Relaxed structures from a DFT study of the aqueous cleavage of the Ge-N bond of Ge(OH)3-NH2 (a cluster model of the oxidised surface of a nitride of Ge) by HF with H3O⁺; 3 further explicit waters, its parts already together

They can include metastable forms and fragments. Learned potentials proposed many of the starting structures.

The reactants' complex (1 F, 1 Ge, 15 H, 1 N and 7 O atoms, charge +1, singlet), relaxed in B3LYP-D4 in a continuum of water:
25
pbc="F F F"
O 1.228 -2.233 0.756
Ge 1.329 -0.549 1.211
O 2.654 -0.475 2.372
O -0.197 0.111 1.799
N 1.831 0.477 -0.35
F 0.085 -0.014 -2.318
O -1.802 0.991 -1.214
O -0.492 -2.389 -1.303
O -0.775 2.547 0.697
O -2.329 -1.033 0.298
H 0.602 -2.381 -0.007
H 2.699 0.372 2.848
H -0.372 1.037 1.487
H 2.782 0.23 -0.652
H 1.823 1.486 -0.153
H -0.966 0.586 -1.75
H -1.435 1.663 -0.568
H -2.125 0.212 -0.628
H 1.17 0.294 -1.158
H -0.504 -3.132 -1.925
H -0.259 -1.579 -1.825
H -1.405 3.125 1.158
H -0.022 3.115 0.463
H -1.83 -1.695 -0.232
H -1.689 -0.767 0.993

The products' complex (1 F, 1 Ge, 15 H, 1 N and 7 O atoms, charge +1, singlet), relaxed in B3LYP-D4 in a continuum of water:
25
pbc="F F F"
O -0.135 0.993 -1.399
Ge 0.151 -0.642 -2.013
O -0.491 -1.937 -1.014
O 1.838 -0.874 -2.419
N 0.21 -0.584 2.306
F -0.652 -0.754 -3.582
O -2.184 -0.94 0.84
O 3.343 -0.459 -0.233
O -2.671 1.4 -0.498
O 1.531 1.36 0.754
H -1.07 1.152 -1.103
H -0.722 -0.722 1.855
H 2.438 -0.744 -1.629
H 0.752 -1.452 2.237
H 0.722 0.185 1.813
H -1.161 -1.619 -0.35
H -2.97 -1.427 1.13
H -3.364 1.414 -1.179
H 0.088 -0.344 3.295
H 4.206 -0.068 -0.436
H 2.818 0.267 0.182
H -2.506 -0.101 0.431
H -2.797 2.218 0.011
H 1.703 2.275 1.023
H 0.925 1.403 -0.024

An intermediate (1 F, 1 Ge, 15 H, 1 N and 7 O atoms, charge +1, singlet), relaxed in B3LYP-D4 in a continuum of water:
25
pbc="F F F"
O 3.421 0.513 0.27
Ge 1.664 0.198 0.199
O 0.514 1.547 -0.18
O 0.992 -1.408 0.664
N 1.525 0.734 2.142
F 1.734 -0.29 -1.605
O -1.946 0.938 0.501
O -0.59 -0.929 -2.904
O -2.793 0.113 -1.74
O -1.479 -1.19 1.84
H 3.843 0.329 -0.585
H -1.011 1.254 0.278
H 0.939 -2.005 -0.1
H 1.831 1.702 2.287
H 2.107 0.136 2.737
H 0.252 -0.682 -2.465
H 0.56 0.661 2.484
H -2.337 0.594 -0.403
H -1.813 0.107 1.097
H -0.48 -0.666 -3.83
H 0.45 1.69 -1.14
H -3.432 -0.611 -1.653
H -1.998 -0.283 -2.191
H -1.38 -1.072 2.798
H -0.571 -1.379 1.497

An intermediate (1 F, 1 Ge, 15 H, 1 N and 7 O atoms, charge +1, singlet), relaxed in B3LYP-D4 in a continuum of water:
25
pbc="F F F"
O -0.531 2.563 1.306
Ge -0.97 0.835 1.296
O -0.757 0.762 -0.66
O 0.163 -0.469 1.671
N -1.427 1.003 3.251
F -2.665 0.367 1.002
O 1.516 1.558 -1.531
O -1.313 -1.573 -1.82
O 0.985 -2.094 -0.381
O 3.066 -0.646 -1.409
H -0.295 2.903 0.428
H -1.01 -0.097 -1.105
H 0.471 -1.001 0.895
H -2.151 1.711 3.412
H -1.772 0.116 3.632
H -2.146 -1.994 -1.549
H 0.155 1.057 -1.029
H 1.462 1.887 -2.442
H -0.605 1.274 3.802
H -1.326 -1.574 -2.791
H 0.19 -2.084 -0.961
H 1.105 -3.016 -0.107
H 2.367 -1.264 -1.085
H 2.139 0.781 -1.561
H 3.35 -1.006 -2.263
